Relaxed structures from a DFT study of interstitial H near the interface of Al2O3 on Si(001)

They can include metastable forms and reference structures, such as a clean host or a free molecule. Learned potentials proposed many of the starting structures, and made any amorphous part.

A periodic cell (Al54H5O93Si104, charge -1), relaxed in r2SCAN:
256
Lattice="10.8885 0 0 0 10.8885 0 0.0498 0.3116 31.9149" pbc="T T T"
O 1.433 4.193 0.101
O 4.017 7.074 0.126
Si 8.319 2.558 0.488
Si 0.262 5.331 0.481
H 8.285 5.423 0.495
Si 5.99 10.427 0.515
Si 5.103 5.913 0.561
Si 10.704 0.458 0.72
Si 7.709 8.749 0.674
Si 2.543 3.145 0.771
Si 3.037 8.237 0.751
Si 9.172 4.53 1.433
Si 1.388 6.942 1.847
Si 6.87 1.331 1.859
Si 6.768 6.979 1.887
Si 9.483 9.696 1.891
Si 4.102 4.329 2.008
Si 4.291 9.688 2.022
Si 1.38 1.568 2.059
Si 5.514 2.828 3.174
Si 10.767 2.974 3.212
Si 8.146 5.608 3.228
Si 0.021 8.304 3.187
Si 2.819 0.151 3.255
Si 8.216 0.144 3.374
Si 2.699 5.635 3.352
Si 5.51 8.289 3.398
Si 4.148 1.526 4.617
Si 1.338 4.192 4.622
Si 6.847 4.194 4.589
Si 9.556 6.942 4.589
Si 1.406 9.661 4.573
Si 9.606 1.538 4.655
Si 4.097 6.951 4.698
Si 6.879 9.644 4.722
Si 0.053 0.128 5.966
Si 5.489 0.154 6.008
Si 2.757 2.876 5.971
Si 8.202 2.862 5.992
Si 5.482 5.55 5.976
Si 0.03 5.59 5.978
Si 2.735 8.322 6.004
Si 8.243 8.278 6.03
Si 1.409 1.489 7.336
Si 4.121 4.213 7.343
Si 9.556 4.235 7.348
Si 6.852 1.511 7.373
Si 1.389 6.947 7.359
Si 6.844 6.913 7.351
Si 4.107 9.675 7.356
Si 9.606 9.663 7.354
Si 2.75 0.134 8.72
Si 8.233 0.132 8.707
Si 0.031 2.851 8.693
Si 5.478 2.877 8.712
Si 2.772 5.579 8.699
Si 8.207 5.578 8.727
Si 0.048 8.312 8.725
Si 5.479 8.296 8.698
Si 4.119 1.501 10.047
Si 1.398 4.218 10.044
Si 9.571 1.495 10.098
Si 6.848 4.217 10.084
Si 4.133 6.928 10.08
Si 9.564 6.97 10.068
Si 1.393 9.663 10.104
Si 6.863 9.655 10.052
Si 5.519 0.166 11.377
Si 2.742 2.837 11.398
Si 0.041 5.601 11.386
Si 2.759 8.282 11.433
Si 0.027 0.127 11.487
Si 8.177 2.844 11.455
Si 5.534 5.6 11.455
Si 8.207 8.308 11.453
Si 4.158 4.165 12.706
Si 9.538 4.278 12.725
Si 4.179 9.675 12.687
Si 1.401 1.507 12.822
Si 1.378 6.922 12.796
Si 6.829 1.469 12.851
Si 6.9 6.954 12.87
Si 9.517 9.669 12.865
Si 2.819 5.507 14.021
Si 10.84 2.929 14.073
Si 5.524 8.41 14.117
Si 2.85 10.977 14.075
Si 5.445 2.847 14.178
Si 8.268 5.558 14.244
Si 10.872 8.264 14.182
Si 8.147 11.022 14.295
Si 4.143 6.962 15.274
Si 1.44 4.18 15.379
Si 1.429 9.664 15.385
Si 9.494 1.647 15.54
Si 6.819 4.182 15.55
Si 4.096 1.458 15.573
Si 9.591 6.929 15.702
Si 6.76 9.667 15.736
Si 0.456 0.596 16.434
Si 2.158 2.274 16.585
Si 2.666 8.128 16.63
Si 5.678 5.89 16.658
Si 0.515 5.795 16.769
Si 7.964 8.083 17.046
Si 5.584 0.417 17.11
Si 7.947 2.719 17.055
O 1.57 7.006 17.188
O 6.844 6.883 17.317
O 6.957 1.373 17.528
H 4.875 5.35 17.773
O 3.595 8.717 17.803
H 0.147 0.311 17.865
O 0.427 5.025 18.216
O 2.205 2.348 18.251
O 8.512 8.738 18.415
O 8.28 3.345 18.485
O 5.184 0.366 18.75
Al 1.617 0.848 19.293
Al 1.073 3.622 19.255
O 1.518 10.022 19.287
Al 7.019 0.881 19.42
Al 3.741 8.268 19.46
O 8.782 0.607 19.612
O 2.518 4.669 19.584
O 5.444 7.625 19.591
O 0.345 2.049 19.685
Al 1.175 6.046 19.748
O 5.443 4.696 19.827
O 7.935 5.619 19.863
Al 8.65 9.632 19.945
Al 6.272 6.165 20.017
O 2.261 7.47 20.01
O 10.704 7.205 20.095
Al 7.627 3.78 20.152
O 6.582 2.291 20.325
O 6.909 10.159 20.33
Al 0.87 8.778 20.361
Al 4.437 11.085 20.435
O 2.893 1.043 20.524
Al 9.833 1.602 20.633
Al 3.922 4.425 20.569
O 0.3 4.677 20.584
Al 9.134 6.634 20.709
O 4.289 9.388 20.722
O 10.184 9.629 20.803
Al 6.035 8.697 20.989
O 8.094 8.109 21.099
O 9.076 3.136 21.163
O 4.144 3.034 21.627
O 6.112 6.635 21.773
O 5.233 0.727 21.937
O 10.623 0.932 22.046
O 3.422 5.5 21.991
Al 2.822 1.908 22.07
Al 5.859 2.496 22.073
O 6.937 4.06 22.053
O 1.391 9.214 22.114
Al 10.454 4.435 22.151
O 9.099 5.689 22.236
O 1.531 3.115 22.369
Al 10.651 10.035 22.519
Al 4.662 6.471 22.747
O 6.234 9.136 22.753
O 7.382 1.667 22.903
Al 8.219 8.445 22.903
Al 6.683 10.929 22.918
Al 8.337 3.119 22.973
Al 2.191 4.642 22.966
O 0.74 5.606 23.058
Al 7.235 5.575 23.101
O 10.01 8.302 23.176
O 8.374 10.221 23.246
O 2.19 0.894 23.344
O 3.993 7.965 23.267
O 10.081 3.169 23.447
Al 2.441 8.778 23.415
Al 0.439 1.806 23.518
Al 10.92 6.993 23.947
O 5.315 2.724 23.967
O 5.5 5.567 23.973
O 7.665 7.143 23.963
O 10.768 10.819 24.247
O 7.957 4.345 24.308
Al 4.994 9.178 24.288
O 3.023 4.1 24.395
O 5.751 10.828 24.51
O 1.477 7.849 24.576
Al 4.772 4.201 24.702
O 3.218 9.765 24.728
Al 9.151 10.487 24.84
Al 2.161 0.452 25.107
Al 5.092 1.423 25.101
O 1.057 2.066 25.295
O 10.247 6.159 25.342
Al 8.873 5.055 25.598
O 5.72 8.282 25.648
O 3.464 1.583 25.712
Al 7.41 7.674 25.659
O 8.557 9.048 25.686
Al 2.331 3.178 25.849
O 8.554 0.613 26.17
Al 2.015 8.446 26.205
O 4.504 4.356 26.474
O 1.878 4.945 26.465
O 7.722 6.087 26.453
O 1.456 10.228 26.456
O 5.893 2.032 26.564
O 9.894 4.206 26.782
O 3.486 7.45 26.766
Al 0.307 5.732 26.872
Al 3.395 5.712 27.055
Al 7.377 1.391 27.177
O 0.809 7.512 27.161
Al 5.201 8.122 27.427
Al 8.232 9.768 27.352
O 2.739 2.924 27.741
Al 4.741 2.884 27.675
O 7.267 8.293 27.667
Al 0.435 10.855 27.788
O 9.939 9.73 27.923
Al 9.714 2.991 28.006
O 7.993 2.685 28.138
Al 7.628 6.591 28.184
O 7.07 10.908 28.218
O 5.673 6.563 28.286
O 10.633 1.52 28.363
O 4.705 9.457 28.362
O 9.451 6.888 28.505
Al 10.649 8.139 28.452
O 0.534 5.185 28.607
O 4.451 1.383 28.776
O 3.324 5.298 28.841
O 5.617 3.81 28.931
Al 1.926 4.201 28.92
Al 2.723 1.573 28.966
O 1.838 10.969 28.953
Al 5.469 10.774 29.134
O 7.987 5.231 29.316
Al 5.009 5.418 29.434
Al 7.296 3.638 29.509
Al 9.856 5.426 29.6
O 9.926 3.534 29.698
O 0.593 8.662 29.808
O 1.663 2.708 29.915
Al 10.86 2.092 30.228
Al 1.43 9.975 30.4
O 5.689 10.904 30.854
O 10.575 6.125 31
O 0.426 0.452 31.064
O 7.493 2.961 31.055
O 5.518 5.547 31.055
H 8.167 8.669 31.202
O 2.624 9.589 31.524
H 3.401 2.824 31.601
O 9.798 1.996 31.898

A periodic cell (Al54H5O93Si104, charge -1), relaxed in r2SCAN:
256
Lattice="10.8885 0 0 0 10.8885 0 0.0498 0.3116 31.9149" pbc="T T T"
O 3.985 7.076 0.067
Si 0.313 5.307 0.487
Si 5.109 5.958 0.526
Si 6.016 10.482 0.487
Si 8.391 2.602 0.555
Si 7.743 8.827 0.61
Si 10.703 0.426 0.683
Si 2.611 3.223 0.663
Si 3.049 8.262 0.711
Si 9.681 4.131 1.821
H 7.091 4.422 1.827
Si 1.384 6.982 1.813
Si 6.784 7.056 1.791
Si 6.872 1.375 1.853
Si 1.459 1.569 1.921
Si 9.503 9.693 1.895
Si 4.131 4.364 1.986
Si 4.327 9.696 1.988
Si 7.984 5.351 2.845
Si 2.834 0.151 3.214
Si 5.495 2.833 3.169
Si 10.871 8.264 3.203
Si 8.208 0.147 3.342
Si 0.064 2.859 3.318
Si 2.714 5.668 3.305
Si 5.56 8.306 3.372
Si 9.44 6.842 4.476
Si 1.398 9.657 4.52
Si 4.141 1.528 4.596
Si 6.838 4.195 4.557
Si 9.582 1.515 4.665
Si 1.396 4.267 4.659
Si 4.123 6.972 4.658
Si 6.901 9.654 4.723
Si 0.076 0.125 5.949
Si 5.507 5.574 5.947
Si 10.884 5.645 5.939
Si 5.493 0.166 5.989
Si 2.777 2.882 5.97
Si 8.209 2.901 5.976
Si 2.75 8.344 5.963
Si 8.28 8.261 5.981
Si 1.413 1.504 7.324
Si 6.861 1.528 7.348
Si 4.144 4.238 7.321
Si 9.577 4.259 7.33
Si 6.861 6.941 7.326
Si 1.398 6.963 7.318
Si 4.115 9.687 7.336
Si 9.605 9.667 7.324
Si 2.76 0.148 8.702
Si 8.244 0.148 8.682
Si 0.038 2.869 8.681
Si 5.491 2.895 8.693
Si 2.781 5.601 8.671
Si 8.215 5.596 8.703
Si 0.065 8.332 8.695
Si 5.49 8.311 8.68
Si 4.13 1.519 10.029
Si 1.411 4.237 10.024
Si 9.576 6.989 10.042
Si 6.872 9.674 10.033
Si 9.576 1.512 10.082
Si 6.859 4.238 10.067
Si 4.141 6.944 10.061
Si 1.4 9.679 10.086
Si 5.528 0.184 11.361
Si 2.752 2.855 11.382
Si 8.184 2.862 11.439
Si 0.05 5.619 11.365
Si 5.542 5.617 11.439
Si 2.767 8.298 11.417
Si 8.217 8.325 11.432
Si 0.034 0.144 11.47
Si 4.168 4.182 12.694
Si 9.546 4.297 12.71
Si 4.188 9.693 12.672
Si 1.409 1.525 12.806
Si 6.836 1.488 12.838
Si 1.385 6.938 12.781
Si 6.91 6.971 12.853
Si 9.525 9.686 12.851
Si 2.826 5.524 14.01
Si 10.847 2.946 14.06
Si 5.532 8.426 14.103
Si 2.858 10.996 14.062
Si 5.453 2.865 14.17
Si 8.277 5.575 14.232
Si 10.88 8.28 14.169
Si 8.153 0.151 14.281
Si 4.152 6.977 15.265
Si 1.445 4.197 15.369
Si 1.438 9.679 15.372
Si 9.5 1.663 15.53
Si 6.829 4.199 15.544
Si 4.101 1.477 15.565
Si 9.598 6.947 15.692
Si 6.766 9.685 15.725
Si 0.464 0.611 16.42
Si 2.161 2.291 16.578
Si 2.674 8.142 16.621
Si 5.686 5.907 16.651
Si 0.52 5.811 16.761
Si 7.97 8.102 17.038
Si 5.587 0.433 17.103
Si 7.953 2.732 17.053
O 1.576 7.02 17.175
O 6.848 6.905 17.308
O 6.96 1.387 17.525
H 4.888 5.366 17.77
O 3.594 8.727 17.804
H 0.156 0.326 17.852
O 2.195 2.364 18.245
O 0.43 5.044 18.209
O 8.513 8.753 18.411
O 8.284 3.351 18.487
O 5.184 0.381 18.746
Al 1.609 0.86 19.287
Al 1.06 3.635 19.252
O 1.504 10.034 19.291
Al 7.016 0.89 19.419
Al 3.734 8.275 19.461
O 8.778 0.614 19.614
O 2.502 4.678 19.6
O 5.436 7.626 19.606
O 0.337 2.06 19.684
O 5.423 4.704 19.834
Al 1.162 6.057 19.752
O 7.925 5.621 19.871
Al 8.644 9.639 19.945
Al 6.262 6.166 20.036
O 2.252 7.48 20.012
O 10.694 7.216 20.1
Al 7.63 3.783 20.156
O 6.579 2.3 20.328
O 6.905 10.166 20.329
Al 4.43 0.212 20.431
Al 0.861 8.789 20.365
O 2.884 1.056 20.521
Al 9.83 1.606 20.636
Al 3.907 4.434 20.581
O 0.272 4.69 20.577
Al 9.128 6.634 20.715
O 4.281 9.403 20.716
O 10.173 9.635 20.813
Al 6.024 8.713 20.988
O 8.086 8.111 21.101
O 9.071 3.138 21.172
O 4.134 3.04 21.637
O 6.108 6.628 21.79
O 5.229 0.734 21.935
O 10.622 0.938 22.047
O 3.412 5.505 22.007
Al 2.802 1.922 22.067
Al 5.851 2.504 22.079
O 6.931 4.063 22.063
O 1.383 9.223 22.121
Al 10.45 4.434 22.154
O 9.091 5.691 22.244
O 1.514 3.132 22.367
Al 10.642 10.042 22.525
Al 4.657 6.471 22.762
O 6.219 9.143 22.753
O 7.373 1.673 22.913
Al 8.213 8.448 22.904
Al 6.672 10.936 22.92
Al 8.33 3.124 22.981
Al 2.18 4.651 22.981
O 0.727 5.612 23.063
Al 7.226 5.579 23.11
O 10.003 8.308 23.188
O 3.986 7.968 23.274
O 8.359 10.223 23.253
O 2.178 0.913 23.351
Al 2.435 8.782 23.419
Al 0.424 1.804 23.532
O 10.073 3.171 23.458
O 5.303 2.731 23.977
O 5.49 5.568 23.992
Al 10.91 6.995 23.96
O 7.656 7.152 23.97
O 10.745 10.836 24.249
O 7.954 4.35 24.317
Al 4.987 9.186 24.289
O 3.003 4.103 24.412
O 5.747 10.836 24.517
O 1.471 7.854 24.581
Al 4.753 4.204 24.718
O 3.219 9.781 24.718
Al 9.131 10.5 24.846
Al 2.165 0.462 25.108
Al 5.086 1.43 25.111
O 1.049 2.065 25.312
O 10.245 6.163 25.362
Al 8.872 5.061 25.605
O 3.458 1.59 25.734
Al 7.401 7.682 25.664
O 5.709 8.289 25.655
O 8.546 9.061 25.7
Al 2.309 3.191 25.876
O 8.562 0.63 26.187
Al 1.999 8.437 26.212
O 1.439 10.222 26.433
O 4.474 4.347 26.492
O 1.847 4.952 26.477
O 7.715 6.092 26.451
O 5.887 2.039 26.575
O 9.88 4.221 26.815
O 3.468 7.441 26.774
Al 0.289 5.737 26.915
Al 3.362 5.702 27.079
Al 7.365 1.388 27.189
O 0.798 7.518 27.179
Al 5.181 8.108 27.427
Al 8.227 9.758 27.372
Al 4.716 2.874 27.687
O 7.262 8.285 27.679
O 2.704 2.931 27.77
Al 0.413 10.855 27.752
Al 9.69 2.98 28.009
O 9.938 9.717 27.956
O 7.974 2.662 28.187
Al 7.619 6.583 28.181
O 7.053 10.894 28.212
O 10.611 1.507 28.345
O 5.659 6.547 28.27
O 4.691 9.435 28.377
O 9.449 6.873 28.518
Al 10.645 8.126 28.483
O 0.541 5.218 28.675
O 4.418 1.36 28.756
O 3.311 5.289 28.865
O 1.807 10.931 28.923
Al 2.69 1.544 28.952
O 5.599 3.786 28.957
Al 1.909 4.198 29.021
Al 5.45 10.768 29.124
O 7.971 5.224 29.302
Al 5.002 5.41 29.43
Al 7.279 3.642 29.545
Al 9.827 5.405 29.624
O 9.936 3.518 29.688
O 1.64 2.651 29.941
O 0.594 8.572 29.867
Al 10.829 2.044 30.208
Al 1.42 9.933 30.376
O 5.695 10.968 30.832
O 0.401 0.394 31.031
O 5.536 5.566 31.036
O 7.561 3.141 31.145
O 10.342 6.035 31.146
H 8.214 8.752 31.14
H 3.497 2.902 31.515
O 2.649 9.629 31.49
O 9.775 1.935 31.848
O 1.599 4.607 31.833

A periodic cell (Al54H5O93Si104, net moment 1 μB), relaxed in r2SCAN:
256
Lattice="10.8885 0 0 0 10.8885 0 0.0498 0.3116 31.9149" pbc="T T T"
O 1.485 4.237 0.06
O 4.055 7.057 0.183
Si 0.235 5.251 0.526
Si 5.992 10.429 0.5
Si 10.752 0.498 0.617
Si 5.14 5.879 0.56
Si 7.774 3.058 0.68
Si 2.588 3.174 0.718
Si 3.05 8.223 0.731
Si 7.743 8.778 0.658
H 6.807 4.178 0.986
Si 1.357 6.949 1.814
Si 9.513 9.761 1.849
Si 6.779 1.352 1.892
Si 9.566 4.097 1.862
Si 6.836 6.963 1.852
Si 1.484 1.509 1.972
Si 4.107 4.332 2.022
Si 4.313 9.664 2.022
Si 5.452 2.81 3.233
Si 8.254 5.577 3.168
Si 0.014 8.336 3.158
Si 2.869 0.144 3.275
Si 8.206 0.159 3.324
Si 0.036 2.823 3.303
Si 2.694 5.659 3.318
Si 5.558 8.25 3.377
Si 6.855 4.221 4.538
Si 1.364 4.242 4.644
Si 9.554 6.975 4.568
Si 1.411 9.669 4.553
Si 4.122 1.531 4.679
Si 9.563 1.509 4.674
Si 4.1 6.96 4.675
Si 6.878 9.665 4.693
Si 0.065 0.124 5.965
Si 5.493 0.152 6.019
Si 2.736 2.88 6.005
Si 8.194 2.894 5.981
Si 0.016 5.62 5.977
Si 5.49 5.556 5.952
Si 2.746 8.337 5.99
Si 8.237 8.293 6.014
Si 1.379 1.504 7.349
Si 4.122 4.235 7.333
Si 9.547 4.257 7.341
Si 6.831 6.934 7.332
Si 1.391 6.969 7.343
Si 9.593 9.678 7.341
Si 6.85 1.529 7.362
Si 4.102 9.685 7.356
Si 2.743 0.146 8.719
Si 8.232 0.151 8.703
Si 5.473 2.887 8.707
Si 10.9 2.868 8.704
Si 2.772 5.596 8.694
Si 8.196 5.598 8.718
Si 0.048 8.326 8.716
Si 5.475 8.306 8.701
Si 4.107 1.519 10.039
Si 1.389 4.239 10.034
Si 6.856 9.675 10.042
Si 9.553 1.515 10.101
Si 6.835 4.239 10.072
Si 4.122 6.947 10.077
Si 9.552 6.99 10.053
Si 1.38 9.684 10.097
Si 5.509 0.182 11.374
Si 2.734 2.854 11.396
Si 0.031 5.618 11.379
Si 2.75 8.299 11.433
Si 8.202 8.326 11.449
Si 10.905 0.144 11.487
Si 8.161 2.864 11.456
Si 5.523 5.613 11.455
Si 4.149 4.179 12.703
Si 9.526 4.298 12.717
Si 4.169 9.694 12.68
Si 1.391 1.525 12.814
Si 6.812 1.489 12.845
Si 1.366 6.94 12.788
Si 6.891 6.97 12.86
Si 9.507 9.689 12.861
Si 2.807 5.522 14.02
Si 10.83 2.944 14.07
Si 5.517 8.428 14.115
Si 2.842 10.996 14.074
Si 5.432 2.864 14.186
Si 8.259 5.573 14.243
Si 10.866 8.279 14.181
Si 8.133 0.15 14.289
Si 4.141 6.973 15.262
Si 1.434 4.187 15.373
Si 1.423 9.68 15.379
Si 9.483 1.658 15.528
Si 6.815 4.195 15.548
Si 4.087 1.47 15.573
Si 9.588 6.941 15.691
Si 6.753 9.685 15.73
Si 0.438 0.602 16.435
Si 2.145 2.278 16.59
Si 2.667 8.143 16.628
Si 5.671 5.905 16.659
Si 0.513 5.804 16.768
Si 7.966 8.097 17.039
Si 5.579 0.431 17.119
Si 7.944 2.725 17.061
O 1.566 7.02 17.155
O 6.843 6.903 17.286
O 6.953 1.383 17.52
H 4.873 5.366 17.776
O 3.605 8.717 17.795
H 0.111 0.305 17.855
O 2.203 2.351 18.247
O 0.434 5.032 18.205
O 8.524 8.749 18.397
O 8.294 3.352 18.479
O 5.179 0.371 18.748
Al 1.621 0.85 19.304
Al 1.057 3.627 19.265
O 1.512 10.027 19.262
Al 7.023 0.876 19.432
Al 3.756 8.258 19.456
O 8.785 0.605 19.605
O 2.502 4.666 19.6
O 5.457 7.616 19.583
O 0.341 2.046 19.677
O 5.422 4.702 19.817
Al 1.174 6.048 19.765
O 7.935 5.613 19.861
Al 8.656 9.626 19.942
Al 6.272 6.153 20.036
O 2.266 7.471 19.99
O 10.707 7.21 20.09
Al 7.647 3.775 20.163
O 6.588 2.297 20.316
O 6.913 10.146 20.309
Al 0.875 8.784 20.351
Al 4.436 11.08 20.444
O 2.894 1.041 20.527
Al 9.836 1.592 20.636
Al 3.915 4.424 20.577
O 0.266 4.685 20.568
Al 9.144 6.621 20.713
O 4.295 9.381 20.713
O 10.191 9.633 20.795
Al 6.044 8.69 20.986
O 8.105 8.104 21.09
O 9.083 3.124 21.164
O 4.149 3.029 21.626
O 6.118 6.636 21.777
O 5.253 0.72 21.928
O 10.634 0.926 22.041
O 3.427 5.5 21.996
Al 2.812 1.923 22.067
Al 5.865 2.493 22.075
O 6.944 4.058 22.05
O 1.403 9.215 22.101
Al 10.47 4.425 22.158
O 9.104 5.677 22.237
O 1.527 3.138 22.347
Al 10.661 10.029 22.515
O 6.247 9.134 22.744
Al 4.672 6.463 22.756
O 7.392 1.663 22.897
Al 8.227 8.439 22.899
Al 6.696 10.926 22.923
Al 8.346 3.115 22.977
Al 2.197 4.649 22.977
O 0.745 5.611 23.048
Al 7.246 5.569 23.111
O 10.021 8.298 23.167
O 2.184 0.908 23.337
O 4.006 7.961 23.263
O 8.383 10.213 23.252
Al 2.455 8.776 23.404
Al 0.433 1.789 23.529
O 10.089 3.159 23.45
O 5.32 2.715 23.962
O 5.51 5.554 23.976
Al 0.04 6.993 23.951
O 7.675 7.141 23.963
O 10.775 10.816 24.239
O 7.971 4.338 24.311
Al 5.005 9.175 24.285
O 3.022 4.097 24.403
O 5.768 10.822 24.508
O 1.491 7.848 24.565
Al 4.776 4.19 24.705
O 3.237 9.777 24.698
Al 9.166 10.469 24.845
Al 2.17 0.444 25.095
Al 5.095 1.412 25.095
O 1.058 2.056 25.297
O 10.267 6.154 25.344
Al 8.897 5.05 25.597
O 5.735 8.278 25.645
O 3.467 1.574 25.701
Al 7.427 7.669 25.663
O 8.59 9.03 25.701
Al 2.333 3.164 25.857
O 8.581 0.592 26.18
Al 2.015 8.428 26.203
O 7.742 6.079 26.448
O 1.459 10.209 26.427
O 4.507 4.333 26.475
O 1.878 4.924 26.495
O 5.894 2.004 26.562
O 9.926 4.213 26.788
O 3.49 7.433 26.755
Al 0.313 5.726 26.899
Al 3.406 5.695 27.059
Al 7.38 1.361 27.166
O 0.812 7.506 27.157
Al 5.205 8.103 27.418
Al 8.262 9.745 27.373
O 2.738 2.895 27.734
Al 4.74 2.854 27.675
O 7.281 8.277 27.67
Al 0.449 10.841 27.765
Al 9.734 2.949 27.962
O 9.969 9.703 27.971
O 8.009 2.662 28.106
Al 7.637 6.575 28.177
O 7.08 10.886 28.22
O 10.672 1.505 28.328
O 5.678 6.54 28.261
O 4.712 9.427 28.369
O 9.46 6.867 28.524
Al 10.675 8.104 28.478
O 0.569 5.238 28.669
O 4.444 1.354 28.771
O 3.346 5.265 28.837
O 5.638 3.77 28.925
Al 1.933 4.183 28.914
O 1.858 10.903 28.92
Al 2.709 1.533 28.951
Al 5.471 10.757 29.121
O 7.967 5.222 29.312
Al 5.034 5.383 29.407
Al 7.331 3.606 29.482
O 9.939 3.529 29.619
Al 9.841 5.386 29.602
O 1.682 2.683 29.916
O 0.654 8.517 29.855
Al 10.86 2.109 30.247
Al 1.462 9.893 30.364
O 5.689 10.902 30.849
O 0.451 0.331 31.015
O 7.565 2.992 31.049
O 5.505 5.548 31.034
O 10.312 5.982 31.163
H 8.189 8.706 31.183
O 2.693 9.562 31.484
H 3.472 2.881 31.557
O 10.083 2.125 31.88
